Relaxed structures from a DFT study of these cases:
- tetrakis(dimethylamido)hafnium adsorbed on a full inhibitor layer of acetic acid (bound by AcOH + OH* → C2H3O2* + H2O; 4.1 per nm²) on amorphous MoO3 with 4.1 OH per nm² (a model of molybdenum's native oxide)
- the reaction [C2H3O2]* + Hf(NMe2)4 → NMe2* + [C2H3O2]Hf(NMe2)3* (Hf(NMe2)4 = tetrakis(dimethylamido)hafnium) at a full inhibitor layer of acetic acid (bound by AcOH + OH* → C2H3O2* + H2O; 4.1 per nm²) on amorphous MoO3 with 4.1 OH per nm² (a model of molybdenum's native oxide)
- the reaction Hf(NMe2)4 → Hf(NMe2)3* + NMe2* (Hf(NMe2)4 = tetrakis(dimethylamido)hafnium) at a full inhibitor layer of acetic acid (bound by AcOH + OH* → C2H3O2* + H2O; 4.1 per nm²) on amorphous MoO3 with 4.1 OH per nm² (a model of molybdenum's native oxide)
- tetrakis(dimethylamido)hafnium adsorbed on a full inhibitor layer of acetic acid (bound by AcOH + OH* → C2H3O2* + H2O; 4.1 per nm²), less one molecule per cell, on amorphous MoO3 with 4.1 OH per nm² (a model of molybdenum's native oxide)
- the reaction O-H* + Hf(NMe2)4 → O-Hf(NMe2)3* + HNMe2 (Hf(NMe2)4 = tetrakis(dimethylamido)hafnium) at a full inhibitor layer of acetic acid (bound by AcOH + OH* → C2H3O2* + H2O; 4.1 per nm²), less one molecule per cell, on amorphous MoO3 with 4.1 OH per nm² (a model of molybdenum's native oxide)
- the reaction [C2H3O2]* + Hf(NMe2)4 → NMe2* + [C2H3O2]Hf(NMe2)3* (Hf(NMe2)4 = tetrakis(dimethylamido)hafnium) at a full inhibitor layer of acetic acid (bound by AcOH + OH* → C2H3O2* + H2O; 4.1 per nm²), less one molecule per cell, on amorphous MoO3 with 4.1 OH per nm² (a model of molybdenum's native oxide)
- the reaction Hf(NMe2)4 → Hf(NMe2)3* + NMe2* (Hf(NMe2)4 = tetrakis(dimethylamido)hafnium) at a full inhibitor layer of acetic acid (bound by AcOH + OH* → C2H3O2* + H2O; 4.1 per nm²), less one molecule per cell, on amorphous MoO3 with 4.1 OH per nm² (a model of molybdenum's native oxide)

They can include metastable forms and reference structures, such as a clean host or a free molecule. Learned potentials proposed many of the starting structures, and made any amorphous part.

A slab (C20H42HfMo24N4O81), relaxed in r2SCAN+rVV10 with the first 43 atoms held:
172
Lattice="13 0 0 -6.5 11.2583 0 0 0 32.5" pbc="T T F"
O -2.151 4.494 6
O -0.95 9.185 7.229
O 8.567 1.091 7.396
Mo -2.117 4.834 7.626
O -1.539 6.527 7.747
O 6.435 5.624 7.984
O 9.152 5.327 8.115
O -0.499 4.087 8.322
O 10.257 3.019 8.43
O 5.813 8.746 8.506
O 2.169 2.164 8.592
O 3.189 4.625 8.637
Mo -1.074 8.255 8.609
O 0.763 7.199 8.722
Mo 8.963 1.84 8.828
O 2.924 8.847 8.979
O 7.749 3.328 9.081
Mo 7.602 5.463 9.164
O -2.623 8.65 9.317
O 4.824 2.537 9.488
Mo 2.947 3.269 9.6
O 0.022 9.267 9.84
O 9.829 0.616 9.915
O -0.38 1.605 9.937
O 7.693 7.056 9.885
Mo 1.635 8.255 9.87
Mo -0.291 3.282 9.985
O -5.095 9.765 10.029
O 7.378 1.193 10.089
Mo 6.277 8.704 10.109
O -2.503 11.09 10.23
Mo 6.331 2.698 10.397
O 1.331 3.843 10.587
O 6.424 4.612 10.554
O -1.199 6.78 10.633
O 5.244 7.024 10.683
O 5.21 9.742 10.908
Mo -3.538 9.984 10.949
O 9.081 5.018 10.977
O -1.529 3.874 11.064
O 2.178 7.141 11.236
O 3.85 4.557 11.278
O 2.118 9.838 11.312
O 2.929 2.054 11.487
Mo 9.072 0.24 11.643
O 9.135 2.438 11.623
Mo 4.895 5.766 11.919
O 5.993 2.476 12.052
O -2.725 8.593 12.062
Mo -1.544 7.213 12.235
Mo 9.67 4.013 12.265
O -4.107 10.855 12.352
O 10.373 0.174 12.693
O 7.627 0.595 12.833
O 0.044 7.736 12.896
O -2.203 5.776 12.985
O 6.088 5.143 13.112
O 3.894 6.7 13.08
O 7.004 8.514 13.057
Mo 2.793 1.641 13.171
Mo 1.989 7.268 13.234
O 4.592 0.761 13.365
O 0.87 1.728 13.442
O 11.116 3.061 13.445
O 8.559 4.258 13.583
Mo 6.267 1.184 13.911
O 3.253 3.073 13.917
O 1.59 5.974 14.241
O 2.299 8.638 14.176
Mo -0.609 2.319 14.428
O 6.414 2.818 14.584
Mo 7.263 8.435 14.729
Mo 6.867 4.776 14.939
O 7.483 6.498 14.911
O -4.009 8.742 15.036
O 2.758 0.608 15.099
O 6.535 0.179 15.24
O 11.659 1.043 15.44
O 6.723 10.081 15.401
O -0.03 3.514 15.451
O 5.409 7.866 15.586
O 5.443 4.984 15.795
O -2.327 6.83 15.942
H 3.372 6.536 16.16
C 4.436 8.398 16.203
O 7.972 4.119 16.28
O -1.714 9.63 16.345
H 2.375 7.983 16.519
O 4.354 9.626 16.527
C 3.337 7.498 16.665
Mo 2.683 0.98 16.804
Mo -2.939 8.144 16.776
O 0.862 0.983 16.947
O 3.146 2.585 16.94
Mo 5.896 10.963 16.864
C -1.229 10.559 17.108
O 8.06 7.856 17.241
H 0.716 9.74 17.163
O 4.673 0.388 17.294
H 1.243 4.128 17.402
H 3.477 7.343 17.739
H 5.631 6.311 17.842
O -3.869 10.219 17.771
C 0.039 10.277 17.824
C 7.664 6.839 17.954
O 11.189 0.787 18.121
O 8.127 1.937 18.089
Mo 7.997 3.623 18.125
O 8.426 5.89 18.148
O 6.43 10.073 18.191
H 0.494 11.199 18.176
H -0.136 3.471 18.3
O 10.187 3.914 18.437
C 0.75 4.093 18.385
H 3.293 4.499 18.387
O -2.415 7.875 18.371
C 6.278 6.893 18.503
H 0.432 5.13 18.592
H 5.926 7.92 18.564
O 6.425 3.917 18.671
H -0.205 9.624 18.67
C -3.972 10.615 18.982
O 2.426 0.61 19.147
C 11.508 1.2 19.293
N 1.665 3.622 19.391
C 2.835 4.474 19.385
H 6.259 6.399 19.473
O -0.329 1.538 19.595
C 9.962 4.215 19.64
H 2.552 5.514 19.627
H 4.374 1.823 19.741
H 9.465 1.472 19.853
H -4.51 8.798 19.93
O 8.762 4.036 20.065
H 3.578 4.148 20.109
H -1.651 5.722 20.055
C -3.892 9.674 20.12
H -2.862 9.321 20.189
C 10.412 1.203 20.31
C -1.999 4.798 20.522
H 6.063 10.46 20.545
H -1.139 4.126 20.599
H 10.315 0.177 20.676
C 4.581 1.908 20.807
Hf 1.432 2.009 20.843
H 5.304 2.726 20.929
H -4.186 10.188 21.031
H 5.087 0.984 21.132
H 10.66 1.843 21.155
H -2.406 5.005 21.508
N 3.375 2.151 21.581
C 6.333 10.469 21.6
H 1.872 4.875 21.786
H 6.767 9.484 21.835
N 0.748 0.281 21.908
H 5.411 10.54 22.203
N 0.604 3.27 22.27
H 0.237 5.359 22.268
C 1.047 4.636 22.454
C 3.741 2.54 22.926
H 4.384 3.433 22.916
H -0.744 1.912 23.124
C -0.409 2.941 23.248
H -1.286 3.6 23.159
C 1.254 0.088 23.253
H -4.611 10.447 23.329
H 4.311 1.748 23.438
H 2.859 2.771 23.524
H 1.386 4.803 23.488
H 1.848 0.939 23.583
H -6.068 11.207 23.973
H -0.031 3.067 24.275

A slab (C20H42HfMo24N4O81), relaxed in r2SCAN+rVV10 with the first 43 atoms held:
172
Lattice="13 0 0 -6.5 11.2583 0 0 0 32.5" pbc="T T F"
O -2.151 4.494 6
O -0.95 9.185 7.229
O 8.567 1.091 7.396
Mo -2.117 4.834 7.626
O -1.539 6.527 7.747
O 6.435 5.624 7.984
O 9.152 5.327 8.115
O -0.499 4.087 8.322
O 10.257 3.019 8.43
O 5.813 8.746 8.506
O 2.169 2.164 8.592
O 3.189 4.625 8.637
Mo -1.074 8.255 8.609
O 0.763 7.199 8.722
Mo 8.963 1.84 8.828
O 2.924 8.847 8.979
O 7.749 3.328 9.081
Mo 7.602 5.463 9.164
O -2.623 8.65 9.317
O 4.824 2.537 9.488
Mo 2.947 3.269 9.6
O 0.022 9.267 9.84
O 9.829 0.616 9.915
O -0.38 1.605 9.937
O 7.693 7.056 9.885
Mo 1.635 8.255 9.87
Mo -0.291 3.282 9.985
O -5.095 9.765 10.029
O 7.378 1.193 10.089
Mo 6.277 8.704 10.109
O -2.503 11.09 10.23
Mo 6.331 2.698 10.397
O 1.331 3.843 10.587
O 6.424 4.612 10.554
O -1.199 6.78 10.633
O 5.244 7.024 10.683
O 5.21 9.742 10.908
Mo -3.538 9.984 10.949
O 9.081 5.018 10.977
O -1.529 3.874 11.064
O 2.178 7.141 11.236
O 3.85 4.557 11.278
O 2.118 9.838 11.312
O 2.927 2.055 11.482
Mo 9.067 0.241 11.642
O 9.132 2.437 11.619
Mo 4.895 5.766 11.919
O 5.993 2.479 12.051
O -2.726 8.592 12.062
Mo -1.546 7.212 12.235
Mo 9.671 4.009 12.262
O -4.108 10.856 12.35
O 10.365 0.177 12.694
O 7.619 0.59 12.827
O 0.043 7.737 12.895
O -2.203 5.775 12.987
O 6.088 5.138 13.11
O 3.894 6.7 13.079
O 7.007 8.504 13.055
Mo 2.79 1.65 13.168
Mo 1.989 7.275 13.231
O 4.583 0.77 13.358
O 0.868 1.729 13.437
O 11.111 3.054 13.445
O 8.559 4.252 13.581
Mo 6.261 1.178 13.909
O 3.244 3.087 13.909
O 1.59 5.985 14.245
O 2.3 8.649 14.165
Mo -0.611 2.311 14.428
O 6.42 2.808 14.585
Mo 7.267 8.451 14.73
Mo 6.876 4.779 14.933
O 7.491 6.488 14.913
O -3.997 8.71 15.03
O 2.759 0.627 15.095
O 6.521 0.165 15.233
O 11.666 1.034 15.437
O 6.736 10.075 15.375
O -0.033 3.508 15.453
O 5.425 7.848 15.582
O 5.445 4.978 15.78
O -2.33 6.783 15.966
H 3.4 6.488 16.118
C 4.433 8.368 16.184
O 7.973 4.108 16.275
O -1.733 9.599 16.338
H 2.377 7.916 16.482
O 4.318 9.59 16.51
C 3.344 7.445 16.629
Mo 2.653 0.939 16.809
Mo -2.941 8.111 16.778
Mo 5.859 10.927 16.882
O 0.858 0.988 16.977
O 3.121 2.535 17.058
H 0.708 9.704 17.129
C -1.239 10.524 17.107
O 8.055 7.853 17.242
O 4.665 0.347 17.304
H 1.171 4.052 17.394
H 3.483 7.287 17.703
H 5.625 6.301 17.842
O -3.895 10.224 17.791
C 0.038 10.231 17.806
C 7.654 6.834 17.949
O 8.087 1.927 18.09
Mo 7.967 3.613 18.119
O 8.413 5.882 18.137
O 11.129 0.758 18.154
O 6.392 10.058 18.22
H 0.496 11.148 18.165
H -0.195 3.395 18.315
C 0.672 4.043 18.371
O -2.413 7.872 18.376
O 10.16 3.899 18.456
H 3.309 4.394 18.484
C 6.269 6.89 18.5
O 6.387 3.918 18.637
H 0.348 5.077 18.555
H 5.915 7.915 18.556
H -0.198 9.567 18.645
C -4.031 10.586 19.012
O 2.363 0.574 19.215
C 11.457 1.168 19.315
N 1.6 3.624 19.384
C 2.752 4.494 19.424
H 2.43 5.541 19.504
H 6.255 6.4 19.472
O -0.365 1.467 19.632
H 4.305 1.816 19.729
C 9.916 4.211 19.651
H 9.409 1.438 19.867
H -4.596 8.738 19.876
O 8.711 4.037 20.062
H -1.701 5.724 20.067
C -3.985 9.605 20.118
H -2.956 9.251 20.208
C 10.364 1.216 20.335
H 3.408 4.237 20.251
C -2.058 4.808 20.542
H -1.204 4.131 20.649
H 5.948 10.43 20.658
H 10.293 0.216 20.77
C 4.516 1.928 20.791
Hf 1.361 1.859 20.928
H 5.197 2.785 20.892
H -4.311 10.085 21.036
H 5.075 1.039 21.124
H 10.599 1.912 21.138
H -2.481 5.033 21.517
N 3.304 2.125 21.574
C 6.248 10.416 21.704
H 1.916 4.74 21.904
H 6.661 9.415 21.91
N 0.714 0.192 21.994
H 0.27 5.306 22.242
N 0.532 3.198 22.27
H 5.347 10.508 22.335
C 1.022 4.543 22.496
C 3.675 2.537 22.915
H 4.288 3.453 22.897
H -0.904 1.885 23.053
H -1.385 3.594 23.092
C -0.538 2.901 23.201
C -5.257 11.238 23.329
H 4.276 1.767 23.424
H -4.722 10.277 23.408
H 2.794 2.736 23.526
H 1.939 0.768 23.614
H 1.283 4.697 23.554
H -6.062 11.213 24.08
H -0.192 2.994 24.243

A slab (C20H42HfMo24N4O81), relaxed in r2SCAN+rVV10 with the first 43 atoms held:
172
Lattice="13 0 0 -6.5 11.2583 0 0 0 32.5" pbc="T T F"
O -2.151 4.494 6
O -0.95 9.185 7.229
O 8.567 1.091 7.396
Mo -2.117 4.834 7.626
O -1.539 6.527 7.747
O 6.435 5.624 7.984
O 9.152 5.327 8.115
O -0.499 4.087 8.322
O 10.257 3.019 8.43
O 5.813 8.746 8.506
O 2.169 2.164 8.592
O 3.189 4.625 8.637
Mo -1.074 8.255 8.609
O 0.763 7.199 8.722
Mo 8.963 1.84 8.828
O 2.924 8.847 8.979
O 7.749 3.328 9.081
Mo 7.602 5.463 9.164
O -2.623 8.65 9.317
O 4.824 2.537 9.488
Mo 2.947 3.269 9.6
O 0.022 9.267 9.84
O 9.829 0.616 9.915
O -0.38 1.605 9.937
O 7.693 7.056 9.885
Mo 1.635 8.255 9.87
Mo -0.291 3.282 9.985
O -5.095 9.765 10.029
O 7.378 1.193 10.089
Mo 6.277 8.704 10.109
O -2.503 11.09 10.23
Mo 6.331 2.698 10.397
O 1.331 3.843 10.587
O 6.424 4.612 10.554
O -1.199 6.78 10.633
O 5.244 7.024 10.683
O 5.21 9.742 10.908
Mo -3.538 9.984 10.949
O 9.081 5.018 10.977
O -1.529 3.874 11.064
O 2.178 7.141 11.236
O 3.85 4.557 11.278
O 2.118 9.838 11.312
O 2.965 2.053 11.394
Mo 8.99 0.256 11.639
O 9.094 2.435 11.597
Mo 4.909 5.758 11.909
O 5.914 2.42 12.037
O -2.679 8.62 12.043
Mo 9.714 3.985 12.227
Mo -1.52 7.222 12.242
O -4.075 10.894 12.351
O 7.185 8.409 12.598
O 10.251 0.211 12.733
O 7.483 0.554 12.826
O 0.086 7.733 12.872
O -2.184 5.784 12.982
Mo 2.762 1.761 13.083
O 6.102 5.081 13.092
O 3.924 6.698 13.07
Mo 2.012 7.278 13.233
O 11.222 2.977 13.338
O 0.935 1.77 13.481
O 8.643 4.213 13.578
O 4.394 0.854 13.698
O 3.208 3.223 13.778
Mo 6.199 1.199 13.977
O 1.627 5.976 14.238
O 2.33 8.643 14.177
Mo 7.426 8.438 14.297
Mo -0.605 2.337 14.532
O 6.497 2.832 14.59
O 7.595 6.516 14.656
O -3.882 8.631 14.656
Mo 6.978 4.829 14.866
O 6.97 10.131 14.875
O 6.502 0.227 15.314
O 5.667 7.947 15.272
O 12.308 0.801 15.442
O 0.134 3.553 15.425
O -1.515 8.23 15.578
O 10.587 2.746 15.845
O 5.608 5.088 15.801
H 3.625 6.798 16.119
O 8.176 4.249 16.167
O -2.018 5.43 16.154
H 0.445 6.272 16.159
C 4.982 8.457 16.214
H 2.896 8.38 16.52
O -2.532 10.652 16.549
O 2.664 3.551 16.617
Mo -2.784 8.677 16.593
C 3.758 7.729 16.663
Mo -6.077 10.852 16.707
O 5.283 9.515 16.83
O -4.01 7.1 16.928
O 1.496 1 17.045
Mo 9.788 3.725 17.028
C -1.161 5.242 17.048
O -4.847 9.634 16.985
C 0.099 6.009 17.155
C 4.606 0.186 17.336
O 4.206 1.363 17.478
H -0.169 10.188 17.505
H 0.842 5.418 17.684
H -0.11 6.925 17.715
H 3.86 7.535 17.733
O 11.904 0.683 17.861
Mo 2.486 2.534 17.931
O -1.456 4.333 17.93
H 4.639 4.898 17.892
C -0.66 10.995 18.04
C 8.773 6.565 18.089
O -2.117 8.422 18.123
H 6.515 0.582 18.155
O 9.344 2.662 18.258
O 9.095 5.391 18.334
H 3.094 5.374 18.638
H 7.164 7.789 18.729
O 1.12 3.251 18.835
C 4.036 4.853 18.806
O 6.621 10.464 18.823
C 12.165 0.049 18.917
H 5.805 2.919 18.911
H -0.968 10.638 19.026
C 8.092 7.382 19.135
N 3.787 3.46 19.195
H -4.284 8.246 19.38
O -3.32 10.518 19.543
H 4.573 5.365 19.611
C 5.016 2.846 19.67
H 1.304 6.876 19.838
O 2.339 1.284 19.908
H 4.856 1.797 19.902
H 10.447 0.688 19.958
H 7.901 6.78 20.02
H 0.067 5.634 20.06
C 2.489 0.008 20.21
C 11.433 0.284 20.177
H -1.157 3.821 20.186
H 5.356 3.362 20.574
C 0.877 6.164 20.562
H 12.002 1.04 20.736
H 4.881 10.629 20.768
Hf 1.741 3.187 20.907
H 3.39 6.729 20.977
N 1.884 5.25 21.056
C -1.291 3.525 21.227
H 10.823 2.876 21.265
H 0.44 6.762 21.377
H -4.885 9.725 21.396
C -4.729 10.8 21.449
H 0.824 0.061 21.576
N -0.111 2.836 21.735
C 2.967 5.981 21.668
H 4.272 1.137 21.822
H -1.523 4.42 21.822
H 3.772 5.31 21.973
H -4.112 11.024 22.321
N 2.973 2.659 22.466
H 2.628 6.535 22.558
C 4.081 1.764 22.692
H 5.01 2.31 22.92
H 11.792 1.551 23.003
C -0.374 2.271 23.042
H 0.504 1.75 23.425
H 1.861 4.106 23.536
H 3.89 1.101 23.551
C 2.695 3.413 23.681
H -0.662 3.043 23.772
H 3.566 4.005 24.001
H 2.431 2.745 24.513

A slab (C20H42HfMo24N4O81), relaxed in r2SCAN+rVV10 with the first 43 atoms held:
172
Lattice="13 0 0 -6.5 11.2583 0 0 0 32.5" pbc="T T F"
O -2.151 4.494 6
O -0.95 9.185 7.229
O 8.567 1.091 7.396
Mo -2.117 4.834 7.626
O -1.539 6.527 7.747
O 6.435 5.624 7.984
O 9.152 5.327 8.115
O -0.499 4.087 8.322
O 10.257 3.019 8.43
O 5.813 8.746 8.506
O 2.169 2.164 8.592
O 3.189 4.625 8.637
Mo -1.074 8.255 8.609
O 0.763 7.199 8.722
Mo 8.963 1.84 8.828
O 2.924 8.847 8.979
O 7.749 3.328 9.081
Mo 7.602 5.463 9.164
O -2.623 8.65 9.317
O 4.824 2.537 9.488
Mo 2.947 3.269 9.6
O 0.022 9.267 9.84
O 9.829 0.616 9.915
O -0.38 1.605 9.937
O 7.693 7.056 9.885
Mo 1.635 8.255 9.87
Mo -0.291 3.282 9.985
O -5.095 9.765 10.029
O 7.378 1.193 10.089
Mo 6.277 8.704 10.109
O -2.503 11.09 10.23
Mo 6.331 2.698 10.397
O 1.331 3.843 10.587
O 6.424 4.612 10.554
O -1.199 6.78 10.633
O 5.244 7.024 10.683
O 5.21 9.742 10.908
Mo -3.538 9.984 10.949
O 9.081 5.018 10.977
O -1.529 3.874 11.064
O 2.178 7.141 11.236
O 3.85 4.557 11.278
O 2.118 9.838 11.312
O 2.962 2.046 11.515
Mo 9.018 0.253 11.634
O 9.067 2.452 11.645
Mo 4.889 5.778 11.911
O 5.935 2.468 12.038
O -2.724 8.584 12.049
Mo -1.532 7.211 12.237
Mo 9.675 4.015 12.265
O -4.083 10.845 12.37
O 10.294 0.207 12.714
O 7.518 0.563 12.777
O 0.059 7.741 12.893
O 6.165 5.2 13.023
O -2.159 5.755 12.97
O 7.088 8.579 13.033
O 3.902 6.701 13.095
Mo 2.79 1.62 13.189
Mo 2 7.284 13.25
O 0.86 1.664 13.368
O 11.085 2.978 13.409
O 4.583 0.778 13.471
O 8.629 4.332 13.618
Mo 6.281 1.24 13.942
O 3.158 3.075 13.948
O 2.303 8.656 14.191
O 1.606 6.003 14.276
Mo -0.581 2.307 14.366
O 6.621 2.911 14.458
Mo 7.418 8.484 14.692
O 7.553 6.538 14.841
Mo 6.863 4.844 14.879
O -3.834 8.69 14.916
O 2.732 0.594 15.223
O 6.708 0.284 15.261
O 0.047 3.578 15.265
O 7.005 10.165 15.38
O 11.837 1.058 15.489
O 5.334 5.109 15.523
O 5.641 7.99 15.609
O -2.083 6.758 15.708
O 4.657 1.953 16.077
H 3.533 6.767 16.098
O -1.404 9.527 16.081
C 4.679 8.575 16.239
H 2.793 3.995 16.265
O 7.722 4.262 16.403
O 4.638 9.788 16.523
Mo -2.658 8.063 16.588
H 1.128 9.59 16.586
C 3.592 7.662 16.713
H 2.645 8.187 16.741
Mo 3.423 1.027 16.774
O 10.483 4.013 16.775
Mo 6.349 11.122 16.897
O 1.188 0.986 17.021
H 1.313 3.363 17.017
C -0.812 10.252 16.981
C 2.309 3.737 17.216
H -0.204 5.059 17.173
O 8.422 7.649 17.164
O 8.65 1.792 17.423
H 4.83 3.792 17.368
O 5.141 0.003 17.481
C 0.525 9.826 17.462
O -3.579 10.056 17.493
H 6.067 6.236 17.558
H 3.853 7.364 17.734
H 2.229 4.655 17.807
Mo 8.625 3.418 17.855
C -1.957 4.124 17.89
C 8.108 6.632 17.928
N 3.084 2.744 17.968
H 0.997 10.617 18.038
O 11.598 0.89 18.141
C -0.684 4.829 18.12
O -1.977 7.845 18.132
H 0.403 8.921 18.063
O 8.942 5.784 18.234
O 6.68 10.035 18.159
C 4.406 3.332 18.266
C 6.686 6.594 18.386
H -0.943 5.758 18.638
H 6.346 7.599 18.637
H 5.102 2.588 18.652
C -3.691 10.371 18.714
H -0.036 4.246 18.778
O 2.936 0.361 18.95
O 10.387 3.655 18.91
H 4.295 4.098 19.037
O 7.589 3.488 19.199
H 6.59 5.905 19.222
C 11.968 1.264 19.317
O 0.145 1.586 19.58
H -4.735 8.774 19.62
H 2.863 5.237 19.822
C -3.878 9.412 19.826
H 9.923 1.32 19.926
H -2.993 8.775 19.882
H 1.211 5.85 19.974
Hf 2.213 2.041 20.306
C 10.909 1.233 20.372
H 5.932 1.284 20.498
C 1.99 5.253 20.475
H 4.571 0.182 20.789
N 1.532 3.92 20.79
H -4.018 9.961 20.753
H 10.978 0.26 20.865
N 4.112 2.228 21.035
H 5.657 3.674 21.022
H 6.683 10.858 20.981
C 5.037 1.112 21.116
H 11.075 2.009 21.114
H -0.474 4.482 21.213
H 2.269 5.806 21.386
C 4.749 3.408 21.585
H 4.069 4.259 21.58
C 0.391 3.997 21.693
N 1.676 0.795 21.876
H 0.086 3.001 22.015
C -5.923 11.115 21.964
H 5.383 0.963 22.15
H -5.598 10.175 22.438
H 12.749 0.241 22.582
H 5.061 3.238 22.627
H 0.638 4.579 22.593
C 2.33 0.854 23.174
H 3.142 1.579 23.17
H -3.763 11.132 23.467
H 1.616 1.146 23.96

A slab (C20H42HfMo24N4O81), relaxed in r2SCAN+rVV10 with the first 43 atoms held:
172
Lattice="13 0 0 -6.5 11.2583 0 0 0 32.5" pbc="T T F"
O -2.151 4.494 6
O -0.95 9.185 7.229
O 8.567 1.091 7.396
Mo -2.117 4.834 7.626
O -1.539 6.527 7.747
O 6.435 5.624 7.984
O 9.152 5.327 8.115
O -0.499 4.087 8.322
O 10.257 3.019 8.43
O 5.813 8.746 8.506
O 2.169 2.164 8.592
O 3.189 4.625 8.637
Mo -1.074 8.255 8.609
O 0.763 7.199 8.722
Mo 8.963 1.84 8.828
O 2.924 8.847 8.979
O 7.749 3.328 9.081
Mo 7.602 5.463 9.164
O -2.623 8.65 9.317
O 4.824 2.537 9.488
Mo 2.947 3.269 9.6
O 0.022 9.267 9.84
O 9.829 0.616 9.915
O -0.38 1.605 9.937
O 7.693 7.056 9.885
Mo 1.635 8.255 9.87
Mo -0.291 3.282 9.985
O -5.095 9.765 10.029
O 7.378 1.193 10.089
Mo 6.277 8.704 10.109
O -2.503 11.09 10.23
Mo 6.331 2.698 10.397
O 1.331 3.843 10.587
O 6.424 4.612 10.554
O -1.199 6.78 10.633
O 5.244 7.024 10.683
O 5.21 9.742 10.908
Mo -3.538 9.984 10.949
O 9.081 5.018 10.977
O -1.529 3.874 11.064
O 2.178 7.141 11.236
O 3.85 4.557 11.278
O 2.118 9.838 11.312
O 2.954 2.045 11.475
Mo 8.974 0.26 11.633
O 9.057 2.471 11.68
Mo 4.905 5.765 11.906
O 5.899 2.478 12.033
O -2.725 8.594 12.057
Mo -1.516 7.233 12.235
Mo 9.704 4.025 12.264
O -4.096 10.842 12.369
O 10.228 0.235 12.741
O 7.432 0.568 12.692
O 0.074 7.77 12.888
O 6.188 5.182 13.021
O -2.129 5.788 12.989
Mo 2.796 1.622 13.144
O 3.91 6.674 13.094
O 7.059 8.536 13.09
Mo 2.001 7.25 13.24
O 0.886 1.622 13.391
O 11.142 3.016 13.428
O 4.544 0.723 13.46
O 8.697 4.397 13.634
O 3.192 3.064 13.916
Mo 6.265 1.181 13.987
O 1.573 5.937 14.212
O 2.308 8.585 14.231
Mo -0.598 2.212 14.394
O 6.883 2.829 14.393
Mo 7.366 8.429 14.75
Mo 6.899 4.76 14.846
O 7.537 6.492 14.895
O -3.862 8.688 14.995
O 6.831 0.056 15.109
O 2.638 0.771 15.407
O 11.693 0.933 15.386
O 0.051 3.369 15.432
O 6.898 10.067 15.441
O 5.35 4.901 15.485
O 5.576 7.842 15.591
O 5.064 1.758 15.77
O -1.926 6.834 15.841
H 3.483 6.542 16.007
O -1.654 9.779 16.141
C 4.572 8.379 16.198
O 7.748 4.259 16.418
H 0.743 8.937 16.39
O 4.453 9.587 16.466
Mo -2.687 8.117 16.595
Mo 3.75 1.07 16.673
C 3.539 7.402 16.67
O 10.489 4.005 16.775
H 2.577 7.892 16.77
C -0.779 10.257 16.997
Mo 6.098 10.98 16.962
O 0.688 1.003 17.16
H 1.398 3.061 17.229
H -0.127 4.914 17.221
O 8.415 7.721 17.215
H 2.53 4.433 17.262
C 0.485 9.533 17.264
O 8.575 1.769 17.351
H 1.276 10.252 17.473
O 5.438 0.061 17.582
H 6.114 6.272 17.553
N 3.374 2.588 17.717
C 2.248 3.489 17.745
H 4.957 3.957 17.726
H 3.86 7.053 17.657
Mo 8.638 3.382 17.823
C -1.945 4.071 17.892
O -3.52 10.745 17.937
C 8.139 6.662 17.951
C -0.692 4.808 18.143
H 0.336 8.878 18.126
O 11.117 0.486 18.164
O 8.999 5.826 18.208
O -2.081 8.08 18.187
O 6.564 9.891 18.186
C 4.582 3.127 18.336
H 5.371 2.381 18.425
C 6.723 6.575 18.41
H -0.997 5.801 18.492
H 6.375 7.56 18.724
H 1.987 3.69 18.79
O 10.41 3.539 18.888
H -0.127 4.321 18.939
C -4.067 10.862 19.084
O 7.628 3.481 19.189
H 6.636 5.83 19.197
H 4.336 3.475 19.344
C 11.19 0.809 19.396
H -4.128 8.744 19.433
O 2.02 0.712 19.505
H 9.058 0.653 19.498
O 12.259 1.106 19.98
C -4.125 9.673 19.989
C 9.905 0.779 20.166
H 4.249 0.942 20.411
H 1.091 5.473 20.629
H -4.993 9.743 20.642
H -3.219 9.693 20.603
H 9.793 1.692 20.749
H 3.453 11.197 20.862
H -1.245 4.747 21.022
H 2.409 4.395 21.137
Hf 1.022 1.584 21.157
N 0.491 3.561 21.315
C 4.267 1.355 21.42
H 4.994 2.181 21.424
C 1.384 4.699 21.357
H -1.55 3.122 21.61
C -0.856 3.961 21.684
N 2.955 1.794 21.833
H 4.67 0.584 22.097
H 1.38 5.18 22.348
H 11.348 1.07 22.572
N 0.353 0.446 22.71
H -0.892 4.348 22.714
C 3.043 2.427 23.142
H 3.695 3.312 23.119
H 5.056 10.653 23.1
C 11.979 0.409 23.166
H -4.273 10.901 23.215
H 2.058 2.749 23.492
H -5.645 9.821 23.527
C -5.311 10.869 23.55
H 3.454 1.738 23.895
H 11.897 0.726 24.216
H -5.341 11.193 24.601
